Relaxed structures from a DFT study of interstitial H in amorphous Ga-Zn oxide (Ga:Zn = 2:1)

They can include metastable forms and reference structures, such as a clean host or a free molecule. Learned potentials proposed many of the starting structures, and made any amorphous part.

A periodic cell (Ga48HO96Zn24, charge +1), relaxed in r2SCAN:
169
Lattice="12.9038 0 0 0 12.9038 0 0 0 12.9038" pbc="T T T"
O 9.439 5.024 0.008
O 9.055 0.128 0.24
Ga 5.602 2.678 0.177
O 10.945 2.717 0.197
Zn 2.543 4.685 0.177
Ga 12.225 10.849 0.336
O 5.8 0.693 0.427
Ga 4.755 9.276 0.505
O 0.875 3.581 0.616
O 4.306 11.031 0.595
O 3.778 3.079 0.754
O 1.871 0.66 1.107
O 11.946 6.032 1.238
O 9.145 10.274 1.228
O 11.555 12.46 1.183
O 6.402 8.865 1.301
O 11.711 9.369 1.304
O 8.785 7.126 1.448
Ga 10.14 5.917 1.63
Ga 6.945 7.062 1.631
Ga 1.896 7.68 1.591
Ga 9.741 11.943 1.569
Ga 5.216 12.229 1.617
O 2.046 5.869 1.687
O 3.662 8.324 1.67
O 5.985 3.161 1.964
Zn 0.044 0.691 2.063
Zn 0.44 4.82 2.101
Ga 7.629 9.939 2.1
Zn 10.785 3.067 2.284
O 9.068 2.164 2.414
O 6.818 11.63 2.356
Ga 4.18 3.376 2.532
Ga 2.595 0.557 2.818
H 9.229 1.311 2.862
O 12.321 2.28 2.989
Ga 7.46 2.878 3.026
O 10.222 4.766 3.03
O 0.99 8.483 3.004
Ga 12.136 9.103 3.033
O 5.96 6.858 3.133
O 4.11 12.455 3.079
Ga 4.538 8.007 3.321
O 9.359 12.374 3.322
O 3.136 2.204 3.52
O 1.039 12.809 3.534
O 4.134 4.714 3.7
O 11.011 7.794 3.744
O 8.058 9.332 3.811
Ga 7.576 12.548 3.819
O 7.602 4.463 3.879
O 6.972 1.35 3.973
O 0.625 4.7 4.03
O 5.053 9.668 4.004
O 11.924 10.656 4.08
Zn 5.85 5.257 4.395
Zn 2.46 5.493 4.399
O 3.19 7.375 4.377
Ga 0.102 2.976 4.548
Zn 3.758 11.116 4.548
Ga 9.459 8.264 4.631
Ga 9.265 5.048 4.671
Zn 12.22 6.381 4.702
O 1.877 10.525 4.79
Zn 10.229 11.218 4.808
Ga 0.417 11.676 4.831
Ga 1.795 8.63 4.871
Ga 6.627 9.86 4.941
O 8.526 6.752 4.994
O 7.13 11.592 5.314
Ga 3.007 2.48 5.409
O 1.304 1.886 5.486
O 0.781 7.215 5.497
Zn 6.107 1.831 5.596
O 10.895 5.459 5.652
O 4.263 1.375 6.05
O 9.812 9.507 5.972
O 12.02 2.808 6.093
O 6.174 3.655 6.141
O 9.159 3.675 6.1
O 2.929 4.206 6.127
O 5.273 6.192 6.165
O 9.566 12.39 6.163
Zn 7.09 6.912 6.261
O 12.513 12.598 6.275
O 6.597 8.788 6.404
O 4.346 11.403 6.444
Zn 3.75 7.245 6.559
O 2.764 8.862 6.567
Ga 10.885 4.028 6.801
Ga 0.221 1.388 6.99
Ga 7.923 12.344 7.043
O 6.628 0.739 7.135
Ga 7.672 3.92 7.119
Zn 4.805 4.532 7.136
Ga 4.86 0.094 7.258
O 12.576 9.088 7.332
Zn 0.755 7.462 7.467
Ga 10.815 9.461 7.503
Ga 3.297 10.296 7.511
Ga 10.815 12.686 7.464
O 7.682 5.705 7.689
O 2.438 6.529 7.81
Ga 2.304 4.753 7.85
O 11.498 1.345 8.134
Ga 6.33 9.442 8.065
O 7.045 11.124 8.205
O 1.427 1.238 8.385
O 11.193 11.132 8.422
O 2.028 11.197 8.427
O 0.781 4.089 8.529
Zn 0.328 10.45 8.534
O 8.999 0.19 8.564
O 10.894 4.272 8.645
O 3.823 4.042 8.732
O 4.591 9.456 8.685
O 7.785 3.166 8.777
O 4.403 0.107 8.987
O 12.508 6.739 8.98
O 10.22 8.596 9.082
O 7.272 8.271 9.172
Ga 7.129 6.381 9.287
Zn 2.475 12.811 9.366
Ga 8.214 1.551 9.46
Zn 9.219 4.33 9.547
Ga 12.43 5.001 9.502
Zn 1.419 2.578 9.697
Ga 11.241 1.75 9.879
O 5.558 5.949 10.007
Ga 11.774 8.069 9.996
Ga 7.17 11.601 10.028
Ga 8.721 8.924 10.161
O 0.221 9.312 10.182
Zn 10.537 11.434 10.317
O 8.464 5.809 10.435
O 8.714 10.728 10.394
Ga 4.524 9.781 10.519
Zn 4.77 0.948 10.637
O 9.563 2.525 10.6
O 12.533 2.768 10.628
Ga 4.04 4.055 10.573
O 7.178 0.507 10.661
O 11.266 0.232 10.845
O 5.782 10.982 10.967
O 5.233 2.744 11.249
O 2.422 3.247 11.151
O 2.889 10.167 11.156
O 2.961 0.393 11.307
O 12.532 5.231 11.405
Ga 1.317 9.39 11.629
Ga 5.203 6.575 11.675
O 11.217 7.659 11.7
O 8.606 8.231 11.835
O 4.841 8.382 11.791
O 3.832 5.402 11.87
O 11.029 10.557 11.929
Ga 8.423 6.441 12.185
Ga 12.5 3.575 12.264
Ga 9.269 3.268 12.383
Ga 7.486 0.73 12.523
Ga 12.518 6.746 12.541
Zn 2.715 11.794 12.485
Zn 10.87 0.729 12.587
Zn 2.431 1.888 12.597
O 7.611 2.586 12.692
O 1.154 7.835 12.73
Zn 10.12 9.065 12.839
O 6.631 6.246 12.876
O 1.067 10.784 12.853

A periodic cell (Ga48HO96Zn24, charge +1), relaxed in HSE06:
169
Lattice="12.9038 0 0 0 12.9038 0 0 0 12.9038" pbc="T T T"
Ga 5.603 2.663 0.18
O 10.937 2.722 0.193
Zn 2.554 4.682 0.184
O 9.05 0.128 0.253
Ga 12.23 10.86 0.338
O 5.807 0.682 0.428
Ga 4.761 9.27 0.503
O 0.864 3.603 0.604
O 4.323 11.025 0.584
O 3.785 3.072 0.759
O 1.849 0.685 1.132
O 11.93 6.025 1.224
O 9.137 10.283 1.233
O 11.553 12.464 1.187
O 6.407 8.87 1.3
O 11.709 9.4 1.32
O 8.776 7.107 1.435
Ga 10.126 5.897 1.608
Ga 6.941 7.068 1.616
Ga 1.897 7.687 1.592
Ga 9.743 11.942 1.571
Ga 5.216 12.221 1.616
O 2.05 5.88 1.685
O 3.659 8.336 1.67
O 5.989 3.136 1.967
Zn 0.037 0.698 2.088
Zn 0.443 4.835 2.093
Ga 7.628 9.942 2.106
Zn 10.765 3.052 2.295
O 9.058 2.146 2.435
O 6.809 11.624 2.368
Ga 4.19 3.349 2.535
Ga 2.59 0.554 2.823
H 9.218 1.292 2.873
O 12.311 2.293 3.004
Ga 7.455 2.867 3.04
O 10.195 4.761 3.012
O 0.989 8.488 3
Ga 12.141 9.118 3.04
O 5.948 6.859 3.106
O 4.096 12.441 3.062
Ga 4.534 8.009 3.316
O 9.349 12.373 3.319
O 3.155 2.186 3.531
O 1.041 12.817 3.554
O 4.138 4.695 3.686
O 11.015 7.816 3.752
O 8.058 9.326 3.811
Ga 7.571 12.543 3.823
O 7.594 4.449 3.891
O 6.968 1.34 3.983
O 0.632 4.704 4.024
O 5.056 9.655 4.015
O 11.927 10.665 4.088
Zn 5.845 5.269 4.375
Zn 2.472 5.482 4.367
O 3.184 7.371 4.364
Ga 0.098 2.992 4.554
Ga 9.461 8.265 4.636
Zn 3.758 11.107 4.55
Ga 9.261 5.049 4.662
Zn 12.217 6.403 4.703
O 1.872 10.524 4.79
Zn 10.228 11.224 4.812
Ga 0.418 11.678 4.838
Ga 1.8 8.633 4.87
Ga 6.631 9.852 4.943
O 8.531 6.753 4.994
O 7.141 11.579 5.314
Ga 3.007 2.477 5.415
O 1.299 1.909 5.492
O 0.764 7.249 5.5
Zn 6.107 1.825 5.609
O 10.899 5.449 5.627
O 9.824 9.503 5.974
O 4.259 1.375 6.055
O 12.025 2.82 6.102
O 9.161 3.69 6.101
O 2.938 4.199 6.136
O 5.284 6.189 6.146
O 6.183 3.639 6.164
O 9.566 12.39 6.171
Zn 7.099 6.914 6.272
O 12.514 12.604 6.278
O 6.608 8.792 6.41
O 4.341 11.41 6.449
Zn 3.753 7.239 6.549
O 2.796 8.872 6.543
Ga 10.883 4.038 6.794
Ga 0.213 1.391 6.986
Ga 7.925 12.34 7.048
O 6.624 0.719 7.132
Ga 7.678 3.921 7.122
Zn 4.806 4.528 7.123
Ga 4.857 0.096 7.257
O 12.574 9.098 7.35
Zn 0.749 7.466 7.466
Ga 10.818 9.472 7.507
Ga 3.307 10.291 7.511
Ga 10.81 12.693 7.47
O 7.68 5.702 7.695
O 2.438 6.533 7.794
Ga 2.315 4.761 7.854
O 11.49 1.351 8.136
Ga 6.342 9.444 8.068
O 7.059 11.119 8.212
O 1.404 1.243 8.391
O 11.191 11.141 8.421
O 2.042 11.182 8.434
O 0.794 4.114 8.545
Zn 0.333 10.453 8.547
O 8.999 0.195 8.561
O 10.898 4.301 8.632
O 3.826 4.062 8.74
O 4.604 9.454 8.682
O 7.803 3.156 8.77
O 4.392 0.138 8.977
O 12.508 6.751 8.982
O 10.225 8.608 9.084
O 7.289 8.275 9.166
Ga 7.14 6.389 9.289
Zn 2.47 12.82 9.343
Ga 8.221 1.549 9.465
Zn 9.222 4.331 9.537
Ga 12.427 5.018 9.496
Zn 1.396 2.593 9.699
Ga 11.241 1.746 9.88
O 5.566 5.979 9.997
Ga 11.776 8.079 9.993
Ga 7.175 11.596 10.031
Ga 8.728 8.924 10.162
O 0.221 9.314 10.189
Zn 10.535 11.435 10.321
O 8.464 5.805 10.433
O 8.713 10.723 10.401
Ga 4.529 9.759 10.515
Zn 4.749 0.944 10.643
O 9.565 2.53 10.597
O 12.521 2.764 10.636
Ga 4.03 4.036 10.579
O 7.2 0.497 10.665
O 11.253 0.238 10.848
O 5.776 10.974 10.942
O 2.426 3.224 11.153
O 2.896 10.124 11.162
O 2.953 0.378 11.311
O 5.23 2.734 11.256
O 12.519 5.233 11.397
Ga 1.313 9.377 11.632
Ga 5.201 6.569 11.664
O 11.233 7.672 11.697
O 8.623 8.223 11.828
O 4.852 8.375 11.796
O 3.84 5.391 11.86
O 11.035 10.568 11.937
Ga 8.416 6.44 12.179
Ga 12.488 3.583 12.262
Ga 9.265 3.264 12.376
Ga 7.489 0.727 12.523
Ga 12.513 6.742 12.536
Zn 2.732 11.755 12.454
Zn 10.86 0.727 12.592
Zn 2.43 1.872 12.604
O 7.613 2.578 12.692
O 1.145 7.831 12.736
Zn 10.123 9.08 12.84
O 1.065 10.781 12.838
O 9.429 5.018 12.896
O 6.629 6.254 12.865

A periodic cell (Ga48HO96Zn24, charge +1), relaxed in r2SCAN:
169
Lattice="12.9038 0 0 0 12.9038 0 0 0 12.9038" pbc="T T T"
O 6.691 6.263 0.04
Zn 2.492 4.66 0.117
O 9.023 0.246 0.192
Ga 5.57 2.674 0.169
O 10.9 2.711 0.161
Ga 9.098 3.279 0.291
O 9.389 5.108 0.275
Ga 12.183 10.857 0.301
O 5.818 0.707 0.368
Ga 4.765 9.301 0.494
O 0.825 3.566 0.611
O 4.295 11.055 0.582
O 3.752 3.071 0.747
O 1.835 0.665 1.084
O 9.085 10.381 1.099
O 11.53 12.486 1.097
O 11.954 6.089 1.302
O 6.406 8.909 1.312
O 11.656 9.399 1.319
Ga 9.718 12.036 1.488
Ga 1.922 7.657 1.569
Ga 5.223 12.269 1.573
O 2.053 5.847 1.657
Ga 7.018 7.127 1.677
O 8.846 7.312 1.713
O 3.67 8.35 1.665
Ga 10.167 6.05 1.817
Zn -0.001 0.681 2.031
O 8.935 2.617 2.027
O 5.943 3.166 1.979
Zn 0.436 4.82 2.091
Ga 7.649 9.996 2.073
O 6.805 11.677 2.375
Ga 4.138 3.43 2.516
Zn 10.679 3.028 2.616
Ga 2.577 0.588 2.786
Ga 7.454 2.994 3.018
O 1.013 8.461 2.985
Ga 12.17 9.072 3.008
O 4.115 12.512 3.042
O 12.253 2.216 3.07
O 5.975 6.901 3.144
O 10.322 4.867 3.212
Ga 4.561 8.056 3.309
O 9.398 12.297 3.285
O 3.086 2.244 3.491
O 1.03 12.825 3.512
O 4.104 4.733 3.727
O 11.032 7.787 3.762
O 8.091 9.397 3.792
Ga 7.643 12.618 3.755
O 7.598 4.541 3.948
O 7.165 1.438 4.024
O 0.604 4.682 4.024
O 5.09 9.718 4.002
O 11.992 10.613 4.074
Zn 5.824 5.306 4.397
Zn 2.425 5.541 4.446
O 3.23 7.412 4.371
Zn 3.775 11.153 4.502
Ga 0.1 2.974 4.575
Ga 9.456 8.286 4.592
Zn 12.211 6.326 4.726
Zn 10.241 11.108 4.652
Ga 9.271 5.104 4.782
O 1.916 10.52 4.752
Ga 0.458 11.669 4.807
Ga 1.811 8.62 4.852
Ga 6.662 9.889 4.938
O 8.538 6.809 5.064
O 7.273 11.619 5.301
Ga 3.008 2.52 5.376
H 9.853 0.53 5.463
O 1.312 1.897 5.499
O 0.85 7.131 5.451
Zn 6.115 1.848 5.57
O 10.894 5.539 5.818
O 9.809 9.579 5.937
O 9.745 12.59 5.928
O 4.261 1.382 5.98
O 11.997 2.808 6.111
O 9.185 3.663 6.12
O 2.919 4.22 6.138
O 6.184 3.644 6.172
O 5.26 6.207 6.177
Zn 7.072 6.913 6.293
O 12.57 12.578 6.269
O 6.625 8.809 6.396
O 4.35 11.418 6.417
Zn 3.734 7.25 6.57
O 2.73 8.859 6.571
Ga 10.895 4.045 6.882
Ga 0.258 1.39 7.001
Ga 7.806 12.3 7.024
O 6.574 0.731 7.125
Zn 4.816 4.538 7.139
Ga 4.789 0.13 7.242
Ga 7.691 3.887 7.154
O 12.567 9.018 7.259
Zn 0.74 7.394 7.441
Ga 10.914 12.619 7.449
Ga 10.811 9.389 7.475
Ga 3.315 10.294 7.481
O 7.648 5.674 7.687
O 2.438 6.523 7.827
Ga 2.3 4.745 7.869
O 11.553 1.279 8.114
Ga 6.331 9.366 8.089
O 7.003 11.071 8.207
O 9.032 0.059 8.309
O 1.463 1.255 8.393
O 11.18 11.058 8.366
O 2.019 11.172 8.389
O 0.771 4.079 8.533
Zn 0.367 10.332 8.484
O 3.834 4.062 8.737
O 10.869 4.237 8.72
O 4.579 9.411 8.671
O 7.794 3.059 8.763
O 4.353 0.076 8.974
O 12.514 6.704 8.981
O 10.222 8.543 9.064
O 7.286 8.192 9.186
Ga 8.309 1.413 9.335
Ga 7.194 6.279 9.328
Zn 2.413 12.766 9.377
Ga 12.405 4.969 9.526
Zn 1.434 2.591 9.723
Zn 9.239 4.037 9.789
Ga 11.33 1.636 9.877
Ga 11.77 8.018 10.005
Ga 7.145 11.513 10.044
O 5.634 5.87 10.101
Ga 8.736 8.868 10.171
O 0.222 9.266 10.152
O 8.729 10.68 10.348
Zn 10.576 11.363 10.307
O 9.63 2.188 10.431
O 7.222 0.427 10.545
O 8.535 5.671 10.459
Ga 4.488 9.724 10.51
Zn 4.655 1.02 10.569
Ga 4.074 4.109 10.575
O 12.561 2.716 10.654
O 11.445 0.092 10.834
O 5.786 10.87 10.985
O 2.867 10.155 11.147
O 5.183 2.729 11.232
O 2.435 3.305 11.16
O 2.887 0.399 11.288
O 12.505 5.206 11.428
Ga 1.29 9.376 11.624
Ga 5.25 6.562 11.745
O 11.202 7.617 11.702
O 8.608 8.152 11.844
O 4.825 8.355 11.807
O 3.861 5.413 11.913
O 11.037 10.437 11.883
Ga 8.448 6.353 12.164
Ga 12.407 3.549 12.282
Ga 7.476 0.811 12.37
Zn 10.811 0.812 12.451
O 7.521 2.675 12.496
Zn 2.674 11.799 12.483
Zn 2.376 1.911 12.586
Ga 12.5 6.721 12.564
O 1.137 7.825 12.727
O 1.034 10.772 12.841
Zn 10.093 9.027 12.877

A periodic cell (Ga48HO96Zn24, charge +1), relaxed in HSE06:
169
Lattice="12.9038 0 0 0 12.9038 0 0 0 12.9038" pbc="T T T"
O 6.688 6.27 0.035
O 10.891 2.713 0.145
Zn 2.501 4.656 0.126
O 9.019 0.245 0.206
Ga 5.573 2.659 0.17
Ga 9.096 3.27 0.297
O 9.372 5.098 0.271
Ga 12.186 10.865 0.304
O 5.824 0.695 0.369
Ga 4.769 9.296 0.494
O 0.813 3.589 0.597
O 4.311 11.049 0.574
O 3.76 3.065 0.75
O 1.812 0.691 1.107
O 9.076 10.386 1.106
O 11.528 12.487 1.102
O 11.936 6.082 1.286
O 6.408 8.916 1.314
O 11.654 9.424 1.332
Ga 9.72 12.033 1.492
Ga 1.921 7.662 1.569
Ga 5.223 12.262 1.575
O 2.056 5.856 1.661
Ga 7.015 7.135 1.665
O 8.839 7.296 1.708
O 3.666 8.361 1.665
Ga 10.152 6.033 1.8
O 8.931 2.621 2.032
O 5.944 3.137 1.982
Zn 12.895 0.692 2.051
Zn 0.435 4.833 2.081
Ga 7.647 10.001 2.081
O 6.797 11.674 2.389
Ga 4.146 3.401 2.517
Zn 10.661 3.029 2.646
Ga 2.569 0.583 2.789
Ga 7.451 2.984 3.024
O 1.011 8.466 2.978
Ga 12.173 9.084 3.012
O 4.1 12.497 3.027
O 12.242 2.229 3.089
O 5.962 6.903 3.119
O 10.303 4.872 3.206
Ga 4.556 8.057 3.305
O 9.391 12.287 3.283
O 3.101 2.227 3.501
O 1.028 12.832 3.527
O 4.109 4.713 3.712
O 11.033 7.807 3.767
O 8.091 9.392 3.794
Ga 7.644 12.612 3.761
O 7.171 1.43 4.029
O 7.59 4.527 3.956
O 0.609 4.689 4.018
O 5.095 9.705 4.016
O 11.996 10.618 4.079
Zn 5.82 5.317 4.374
Zn 2.438 5.529 4.403
O 3.221 7.406 4.356
Zn 3.774 11.144 4.506
Ga 0.098 2.991 4.582
Ga 9.457 8.284 4.596
Zn 12.207 6.35 4.727
O 1.91 10.518 4.749
Zn 10.244 11.108 4.656
Ga 9.264 5.109 4.779
Ga 1.815 8.624 4.848
Ga 0.458 11.669 4.811
Ga 6.668 9.882 4.942
O 8.536 6.81 5.062
O 7.287 11.608 5.306
Ga 3.006 2.517 5.38
H 9.856 0.528 5.462
O 1.307 1.918 5.504
O 0.831 7.168 5.454
Zn 6.119 1.841 5.579
O 10.893 5.54 5.803
O 9.82 9.57 5.938
O 9.755 12.592 5.925
O 4.259 1.386 5.981
O 12.004 2.826 6.12
O 9.187 3.68 6.122
O 2.927 4.215 6.143
O 6.193 3.628 6.192
O 5.269 6.205 6.157
Zn 7.078 6.916 6.307
O 12.575 12.582 6.272
O 6.634 8.814 6.405
O 4.34 11.427 6.423
O 2.763 8.87 6.547
Zn 3.735 7.245 6.555
Ga 10.895 4.06 6.876
Ga 0.252 1.391 6.997
Ga 7.798 12.293 7.029
O 6.565 0.712 7.119
Zn 4.816 4.534 7.123
Ga 4.781 0.136 7.239
Ga 7.696 3.888 7.158
O 12.566 9.034 7.278
Zn 0.74 7.405 7.437
Ga 10.91 12.625 7.447
Ga 10.815 9.399 7.478
Ga 3.323 10.29 7.484
O 7.642 5.67 7.695
O 2.44 6.53 7.811
Ga 2.311 4.756 7.87
O 11.549 1.279 8.113
Ga 6.341 9.367 8.096
O 7.015 11.065 8.218
O 9.027 0.064 8.294
O 1.443 1.265 8.395
O 11.174 11.068 8.362
O 2.034 11.158 8.403
Zn 0.368 10.342 8.499
O 0.785 4.109 8.55
O 3.838 4.087 8.743
O 10.876 4.263 8.709
O 4.59 9.408 8.67
O 7.812 3.047 8.754
O 4.339 0.113 8.964
O 12.515 6.721 8.979
O 10.226 8.554 9.065
O 7.3 8.191 9.183
Ga 8.319 1.408 9.339
Ga 7.201 6.281 9.333
Zn 2.409 12.779 9.354
Ga 12.405 4.993 9.518
Zn 1.415 2.61 9.723
Zn 9.248 4.035 9.773
Ga 11.334 1.628 9.876
Ga 11.772 8.031 10.001
O 5.643 5.889 10.101
Ga 7.15 11.506 10.051
Ga 8.742 8.862 10.173
O 0.221 9.271 10.161
Zn 10.573 11.359 10.31
O 9.638 2.189 10.418
O 8.727 10.669 10.355
O 8.53 5.662 10.461
Ga 4.492 9.701 10.508
O 7.251 0.414 10.552
Zn 4.631 1.021 10.578
Ga 4.066 4.095 10.58
O 12.556 2.701 10.663
O 11.431 0.092 10.833
O 5.779 10.862 10.964
O 5.184 2.725 11.238
O 2.444 3.283 11.161
O 2.874 10.111 11.158
O 2.879 0.383 11.293
O 12.49 5.206 11.416
Ga 1.285 9.362 11.629
Ga 5.247 6.555 11.741
O 11.218 7.628 11.695
O 8.624 8.136 11.838
O 4.838 8.348 11.813
O 3.862 5.406 11.903
O 11.039 10.446 11.892
Ga 8.438 6.344 12.16
Ga 12.396 3.553 12.274
Ga 7.479 0.804 12.374
Zn 10.804 0.807 12.455
O 7.521 2.663 12.506
Zn 2.691 11.759 12.453
Zn 2.373 1.896 12.589
Ga 12.494 6.715 12.557
O 1.128 7.817 12.731
O 1.031 10.766 12.828
Zn 10.093 9.04 12.877

A periodic cell (Ga48HO96Zn24, charge -1), relaxed in r2SCAN:
169
Lattice="12.9038 0 0 0 12.9038 0 0 0 12.9038" pbc="T T T"
O 6.744 6.226 0.037
Zn 2.532 4.6 0.087
Ga 5.544 2.644 0.181
O 10.899 2.734 0.187
Ga 12.216 10.873 0.229
O 9.043 0.27 0.265
Ga 9.106 3.344 0.292
O 9.452 5.163 0.281
O 4.435 11.026 0.449
O 5.877 0.718 0.468
Ga 4.737 9.229 0.523
O 0.815 3.603 0.603
O 3.72 3.001 0.77
O 1.765 0.689 1.098
O 9.078 10.357 1.114
O 11.544 12.465 1.081
O 11.982 6.12 1.336
O 6.405 8.882 1.299
O 11.684 9.427 1.272
Ga 9.735 12.007 1.515
O 2.11 5.833 1.585
Ga 1.904 7.638 1.576
Ga 5.248 12.232 1.581
Ga 7.001 7.1 1.682
O 8.821 7.32 1.719
O 3.604 8.419 1.738
Ga 10.194 6.115 1.873
Zn 12.865 0.695 2.041
O 8.927 2.679 2.023
O 5.92 3.241 1.956
Zn 0.485 4.833 2.088
Ga 7.643 9.97 2.108
O 6.816 11.651 2.382
Ga 4.119 3.425 2.531
Zn 10.662 3.053 2.645
Ga 2.545 0.579 2.772
Ga 7.425 3.003 2.995
O 0.941 8.391 2.984
Ga 12.117 9.073 2.98
O 4.048 12.436 2.973
O 12.25 2.251 3.065
O 5.908 6.853 3.11
O 10.306 4.895 3.24
Ga 4.527 8.034 3.349
O 9.399 12.267 3.294
O 3.079 2.219 3.492
O 0.999 12.814 3.505
O 10.963 7.757 3.683
O 4.088 4.682 3.797
O 8.036 9.375 3.831
Ga 7.663 12.607 3.793
O 7.101 1.431 3.936
O 7.567 4.536 3.953
O 0.626 4.698 4.018
O 5.055 9.692 4.003
O 11.936 10.589 4.069
O 3.179 7.386 4.372
Zn 5.809 5.315 4.452
Zn 3.734 11.122 4.485
Ga 0.118 2.991 4.566
Zn 2.434 5.536 4.566
Ga 9.419 8.271 4.607
Zn 12.173 6.325 4.715
O 1.867 10.486 4.691
Ga 9.219 5.117 4.798
Ga 1.762 8.582 4.842
Zn 10.233 11.158 4.769
Ga 0.413 11.647 4.785
Ga 6.602 9.911 4.993
O 8.461 6.809 5.063
O 7.092 11.66 5.274
Ga 3.02 2.507 5.391
O 1.313 1.894 5.479
Zn 6.142 1.854 5.536
O 0.794 7.11 5.483
O 10.847 5.576 5.823
O 4.287 1.353 5.914
O 9.82 9.475 5.962
O 12.042 2.881 6.119
O 9.175 3.662 6.116
O 9.541 12.342 6.082
O 6.163 3.652 6.175
O 2.91 4.209 6.195
O 5.236 6.259 6.22
O 12.518 12.583 6.214
Zn 7.066 7.023 6.394
O 4.27 11.409 6.398
O 6.512 8.885 6.477
O 2.603 8.851 6.56
Zn 3.792 7.372 6.771
Ga 10.877 4.066 6.866
Ga 0.205 1.369 6.954
Ga 7.89 12.313 7.027
O 6.628 0.757 7.071
Ga 4.868 0.1 7.182
Ga 7.68 3.856 7.16
Zn 4.839 4.583 7.171
O 12.557 9.076 7.28
Ga 10.769 12.662 7.406
Zn 0.747 7.473 7.467
Ga 10.795 9.434 7.513
Ga 3.241 10.283 7.46
O 7.647 5.638 7.657
Ga 2.324 4.775 7.923
O 2.43 6.555 7.903
O 11.53 1.292 8.085
O 6.898 11.211 8.218
O 1.416 1.283 8.344
Ga 6.317 9.43 8.265
O 9.061 0.123 8.424
O 11.197 11.127 8.382
O 1.992 11.183 8.411
O 4.426 9.169 8.508
Zn 0.283 10.447 8.506
O 0.789 4.142 8.6
O 10.876 4.285 8.701
O 7.801 3.085 8.793
O 3.868 4.081 8.775
O 7.626 8.161 8.827
O 4.304 0.235 8.863
O 12.479 6.778 9.004
O 10.243 8.703 9.164
Ga 7.317 6.371 9.278
Zn 2.433 12.832 9.288
Ga 8.336 1.455 9.405
Ga 12.385 5.045 9.519
Zn 1.349 2.573 9.702
Zn 9.263 4.068 9.783
Ga 11.313 1.624 9.855
O 5.677 6.292 9.972
Ga 11.75 8.1 10.05
O 0.264 9.275 10.148
Ga 6.916 11.523 10.135
Ga 8.628 8.995 10.16
O 6.181 9.773 10.287
Zn 10.451 11.434 10.283
Ga 4.439 9.258 10.402
O 8.613 10.8 10.419
O 9.67 2.269 10.475
O 8.541 5.671 10.48
O 7.34 0.477 10.62
Ga 4.027 3.822 10.586
Zn 4.811 0.635 10.67
O 12.54 2.688 10.671
O 11.411 0.106 10.849
H 5.511 11.995 11.021
O 2.962 10.029 11.096
O 2.365 3.216 11.176
O 2.877 0.324 11.261
O 5.141 2.499 11.255
O 12.484 5.212 11.425
Ga 1.336 9.332 11.6
Ga 5.319 6.443 11.726
O 11.192 7.626 11.738
O 8.589 8.193 11.813
O 11.051 10.457 11.822
O 4.048 5.163 11.888
O 4.618 8.144 11.941
Ga 8.503 6.402 12.168
Ga 12.399 3.549 12.279
Ga 7.514 0.853 12.422
Zn 2.772 11.681 12.364
Zn 10.796 0.84 12.465
O 7.518 2.725 12.52
Zn 2.378 1.802 12.56
Ga 12.492 6.715 12.575
O 1.145 7.802 12.717
Zn 10.086 9.078 12.83
O 1.086 10.751 12.786
